Relaxed crystal structures

ScWC2 (Fd-3m), relaxed in r2SCAN:
{"group": "Fd-3m", "origin": 2, "cell": {"a": 8.921}, "sites": [["Sc", "16c", 0, 0, 0], ["W", "16d", 0.5, 0.5, 0.5], ["C", "32e", 0.2563, 0.2563, 0.2563]]}

Sc7W9C16 (R-3m), relaxed in r2SCAN:
{"group": "R-3m", "cell": {"a": 6.269, "c": 30.911}, "sites": [["W", "3a", 0, 0, 0], ["W", "9e", 0.5, 0, 0], ["Sc", "3b", 0, 0, 0.5], ["W", "9d", 0.5, 0, 0.5], ["W", "6c", 0, 0, 0.2518], ["Sc", "18h", 0.5003, 0.4997, 0.2499], ["C", "6c", 0, 0, 0.1279], ["C", "6c", 0, 0, 0.3719], ["C", "18h", 0.5092, 0.4908, 0.1257], ["C", "18h", 0.4978, 0.5022, 0.3731]]}

Sc4W4C7 (R3m), relaxed in r2SCAN:
{"group": "R3m", "cell": {"a": 6.305, "c": 15.454}, "sites": [["Sc", "3a", 0, 0, 0], ["W", "9b", 0.488, 0.512, 0.9992], ["W", "3a", 0, 0, 0.5096], ["Sc", "9b", 0.5031, 0.4969, 0.501], ["C", "3a", 0, 0, 0.2523], ["C", "9b", 0.4909, 0.5091, 0.254], ["C", "9b", 0.5091, 0.4909, 0.7492]]}

ScWC2 (Pnma), relaxed in r2SCAN:
{"group": "Pnma", "cell": {"a": 5.541, "b": 3.212, "c": 10.522}, "sites": [["Sc", "4c", 0.0852, 0.25, 0.1363], ["W", "4c", 0.3951, 0.25, 0.8899], ["C", "4c", 0.153, 0.25, 0.7533], ["C", "4c", 0.7416, 0.25, 0.0096]]}

ScWC2 (P63/mmc), relaxed in r2SCAN:
{"group": "P6_3/mmc", "cell": {"a": 3.117, "c": 21.068}, "sites": [["W", "2a", 0, 0, 0], ["C", "4f", "1/3", "2/3", 0.057], ["Sc", "4f", "1/3", "2/3", 0.6268], ["C", "4e", 0, 0, 0.1914], ["W", "2c", "1/3", "2/3", 0.25]]}

ScWC2 (P63/mmc), relaxed in r2SCAN:
{"group": "P6_3/mmc", "cell": {"a": 3.118, "c": 31.609}, "sites": [["Sc", "2a", 0, 0, 0], ["C", "4f", "1/3", "2/3", 0.0448], ["W", "4f", "1/3", "2/3", 0.5833], ["C", "4e", 0, 0, 0.1214], ["Sc", "4f", "1/3", "2/3", 0.1677], ["C", "4f", "1/3", "2/3", 0.7109], ["W", "2b", 0, 0, 0.25]]}
